Orthorhombic Cu2In3Ga3P4S4 from first principles

Cu2In3Ga3P4S4 was derived from CuIn3P2S2 (P-4m2; itself a constructed crystal) by replacing 50% of the In by Ga in an ordered pattern.

Method
The geometry is from r2SCAN (VASP, 500 eV cutoff) under symmetry constraints. Single-point runs followed with the hybrid HSE06 (VASP). Values from the machine-learned potential PET-OMAD-S follow a separate relaxation.

Computing times, on virtual CPUs of a shared AMD EPYC server
Method | k-points | One run
r2SCAN (VASP) | 4×4×4 | 4.8 min on 16 CPUs
HSE06 (VASP) | 3×3×3 | 16 min on 16 CPUs
PET-OMAD-S | n/a | under 1 s on 1 CPU
One run is the wall time to compute the 16-atom cell from scratch, at fixed geometry with those k-points, plus any analysis of its bands, orbitals and charges, which differs between methods.

The formation energy's elemental references include orthorhombic P and the S8 molecule.

Structure
data_Cu2In3Ga3P4S4
_symmetry_space_group_name_H-M 'I222'
_symmetry_Int_Tables_number 23
_cell_length_a 5.575
_cell_length_b 5.603
_cell_length_c 21.845
_cell_angle_alpha 90
_cell_angle_beta 90
_cell_angle_gamma 90
loop_
_atom_site_label
_atom_site_fract_x
_atom_site_fract_y
_atom_site_fract_z
P1 0.2542 0.2708 0.0657
S1 0.2729 0.2346 0.3053
Cu1 0 0 0.2522
In1 0 0 0
Ga1 0 0 0.5
Ga2 0 0.5 0.1285
In2 0.5 0 0.1332

Stability
At 0 K, PET-OMAD-S finds no imaginary vibration in a supercell of 64 atoms. Its r2SCAN energy of mixing from CuIn3P2S2 and CuGa3P2S2 in the P-4m2 structure is +8 meV/atom.

Properties
Property | r2SCAN | HSE06 | PET-OMAD-S
Band gap (eV) | 0.70 | 1.49 | n/a
Formation energy (eV/atom) | −0.543 | n/a | −0.420
Volume per atom (Å³) | 21.32 | n/a | 21.01
Bulk modulus (GPa) | n/a | n/a | 73

In r2SCAN the gap is direct in this ordered cell; the valence edge is mainly Cu d and S p; the conduction edge is mainly In s, P s and Ga s. SOGGA11 typically makes a semiconductor's gap 1.0 eV too narrow. SOGGA11 in the program VASP disagrees on the band gap, giving 0.32 eV.